Relaxed structures from a DFT study of iPrOH adsorbed on amorphous Al2O3 with 7.2 OH per nm²

They can include metastable forms and reference structures, such as a clean host or a free molecule. Learned potentials proposed many of the starting structures, and made any amorphous part.

A slab (Al36C3H22O62), relaxed in r2SCAN+rVV10 with the first 52 atoms held:
123
Lattice="10.3634 0 0 -0.0736 10.699 0 0 0 33" pbc="T T F"
H 0.559 4.656 5
H 9.607 0.713 5.199
H 5.632 10.403 5.731
O 0.467 5.129 5.829
O 9.748 10.666 5.761
H 9.216 6.821 6.071
O 5.081 10.394 6.52
H 5.85 3.325 6.611
H 1.074 0.032 6.696
O 8.667 6.339 6.703
O 9.895 2.857 6.856
O 7.309 9.059 6.923
O 7.394 1.112 7.008
O 5.21 2.731 7.013
O 2.407 3.369 7.13
Al 9.449 4.684 7.081
Al 1.776 5.05 7.104
O 2.843 6.349 7.106
Al 8.641 10.293 7.097
O 1.708 0.529 7.281
Al 1.059 2.227 7.485
Al 5.694 1.061 7.626
O 7.882 4.029 7.639
O 9.609 8.793 7.656
Al 5.698 9.097 7.78
Al 8.473 2.212 7.85
Al 8.071 7.673 7.858
O 3.776 9.044 8.201
Al 3.864 3.176 8.336
O 0.419 4.942 8.326
O 9.387 0.712 8.424
Al 3.141 7.388 8.432
O 4.031 1.361 8.509
O 6.329 7.542 8.528
Al 2.936 10.63 8.5
O 5.972 10.427 8.972
Al 6.879 4.149 9.114
O 0.801 2.328 9.245
O 5.134 4.168 9.174
Al 10.305 8.272 9.16
O 1.593 7.613 9.329
O 9.011 7.104 9.36
O 7.605 2.534 9.503
O 2.728 4.054 9.619
Al 0.226 0.58 9.739
O 4.096 6.629 9.674
Al 0.954 4.024 9.782
O 1.936 10.629 9.955
O 7.274 5.504 10.122
Al 5.875 6.843 10.183
O 9.971 9.604 10.252
Al 4.009 4.947 10.604
Al 5.895 10.122 10.645
Al 8.885 5.939 10.722
O 10.047 4.543 10.955
Al 8.029 1.817 11.084
Al 1.994 7.264 11.079
O 9.755 1.328 11.211
O 6.375 8.447 11.198
O 4.396 10.536 11.507
O 6.896 0.56 11.577
O 2.479 5.647 11.568
O 5.234 5.972 11.612
O 0.271 7.423 11.66
Al 2.559 10.394 11.683
O 4.522 3.556 11.751
Al 10.097 9.125 11.897
O 2.748 8.53 12.054
O 7.674 3.123 12.19
O 2.315 1.428 12.327
O 8.604 5.933 12.542
O 0.889 10.221 12.53
Al 0.412 1.202 12.705
Al 3.507 2.588 12.829
Al 6.031 3.336 12.755
Al 9.613 4.355 12.817
Al 7.07 8.483 12.88
Al 5.357 0.231 13.048
O 8.818 8.635 12.965
Al 2.267 5.347 13.309
Al 5.153 6.134 13.313
O 0.289 2.905 13.368
Al 9.965 7.014 13.434
O 5.088 1.912 13.492
O 0.545 5.482 13.529
H 1.229 3.254 13.658
O 2.633 3.732 13.804
O 6.488 7.148 13.84
O 6.631 9.984 13.791
O 9.412 0.906 13.917
O 6.032 4.696 13.885
O 3.51 6.551 13.876
Al 2.864 8.319 13.918
O 3.901 9.971 13.915
O 1.015 8.019 14.153
Al 7.606 5.624 14.318
O 8.655 4.119 14.38
Al 8.07 10.623 14.64
Al 9.196 2.493 14.86
H 3.917 10.014 14.888
O 8.944 6.795 14.956
H 0.925 8.176 15.102
H 8.665 7.663 15.323
O 7.649 1.521 15.405
O 3 8.556 15.701
O 8.501 9.419 15.821
H 6.257 3.681 16.034
H 7.176 1.639 16.229
O 7.086 5.542 16.215
H 3.287 7.805 16.219
O 10.08 2.489 16.346
H 4.459 5.328 16.271
H 0.493 3.042 16.431
H 9.155 9.671 16.475
H 7.906 5.693 16.701
C 6.335 4.433 16.821
C 4.956 4.946 17.164
H 4.348 4.132 17.564
H 8.109 3.556 17.698
H 5.015 5.741 17.91
C 7.117 3.904 18.002
H 6.583 3.065 18.454
H 7.223 4.672 18.773

A slab (Al36C3H22O62), relaxed in r2SCAN+rVV10 with the first 52 atoms held:
123
Lattice="10.3634 0 0 -0.0736 10.699 0 0 0 33" pbc="T T F"
H 0.559 4.656 5
H 9.607 0.713 5.199
H 5.632 10.403 5.731
O 0.467 5.129 5.829
O 9.748 10.666 5.761
H 9.216 6.821 6.071
O 5.081 10.394 6.52
H 5.85 3.325 6.611
H 1.074 0.032 6.696
O 8.667 6.339 6.703
O 9.895 2.857 6.856
O 7.309 9.059 6.923
O 7.394 1.112 7.008
O 5.21 2.731 7.013
O 2.407 3.369 7.13
Al 9.449 4.684 7.081
Al 1.776 5.05 7.104
O 2.843 6.349 7.106
Al 8.641 10.293 7.097
O 1.708 0.529 7.281
Al 1.059 2.227 7.485
Al 5.694 1.061 7.626
O 7.882 4.029 7.639
O 9.609 8.793 7.656
Al 5.698 9.097 7.78
Al 8.473 2.212 7.85
Al 8.071 7.673 7.858
O 3.776 9.044 8.201
Al 3.864 3.176 8.336
O 0.419 4.942 8.326
O 9.387 0.712 8.424
Al 3.141 7.388 8.432
O 4.031 1.361 8.509
O 6.329 7.542 8.528
Al 2.936 10.63 8.5
O 5.972 10.427 8.972
Al 6.879 4.149 9.114
O 0.801 2.328 9.245
O 5.134 4.168 9.174
Al 10.305 8.272 9.16
O 1.593 7.613 9.329
O 9.011 7.104 9.36
O 7.605 2.534 9.503
O 2.728 4.054 9.619
Al 0.226 0.58 9.739
O 4.096 6.629 9.674
Al 0.954 4.024 9.782
O 1.936 10.629 9.955
O 7.274 5.504 10.122
Al 5.875 6.843 10.183
O 9.971 9.604 10.252
Al 4.009 4.947 10.604
Al 5.912 10.124 10.638
Al 8.888 5.93 10.703
O 10.069 4.566 10.962
Al 8.008 1.821 11.091
Al 1.981 7.282 11.075
O 9.726 1.32 11.191
O 6.369 8.442 11.186
O 4.403 10.545 11.456
O 6.915 0.536 11.585
O 2.461 5.654 11.557
O 5.238 5.966 11.62
O 0.276 7.458 11.697
Al 2.569 10.406 11.735
O 4.465 3.609 11.826
Al 10.083 9.164 11.906
O 2.761 8.51 12.057
O 2.263 1.495 12.236
O 7.589 3.117 12.185
O 8.623 5.938 12.518
O 0.888 10.248 12.531
Al 0.379 1.238 12.687
Al 3.464 2.565 12.82
Al 5.991 3.346 12.8
Al 9.708 4.371 12.834
Al 7.044 8.515 12.864
Al 5.263 0.237 13.036
O 8.794 8.649 12.967
O 0.188 2.893 13.345
Al 2.249 5.426 13.287
Al 5.133 6.149 13.322
O 5.032 1.92 13.505
Al 9.952 7.074 13.468
O 0.552 5.546 13.568
O 3.549 10.204 13.73
O 2.567 3.756 13.816
O 6.492 7.147 13.8
O 6.505 9.974 13.788
O 9.391 0.827 13.907
H 1.63 3.371 13.889
O 6.032 4.721 13.941
O 3.494 6.559 13.876
Al 2.841 8.387 13.924
Al 7.648 5.637 14.099
O 0.994 8.074 14.211
O 8.654 4.167 14.378
H 3.194 0.028 14.45
Al 7.968 10.662 14.626
Al 9.231 2.496 14.712
O 8.848 6.777 14.948
H 0.853 8.346 15.125
O 7.604 1.614 15.268
H 8.534 7.623 15.334
O 2.434 1.245 15.423
O 3.191 8.601 15.64
H 1.542 1.589 15.683
H 6.871 1.936 15.792
O 8.342 9.435 15.802
O 10.305 2.352 16.106
H 4.19 3.155 16.057
H 3.273 7.801 16.159
H 4.158 0.683 16.313
C 3.275 1.27 16.594
H 0.062 3.133 16.648
H 8.876 9.687 16.557
C 3.69 2.696 16.912
H 2.814 3.301 17.157
H 2.268 10.25 17.464
C 2.579 0.576 17.748
H 4.365 2.717 17.772
H 1.658 1.105 18.006
H 3.223 0.554 18.63
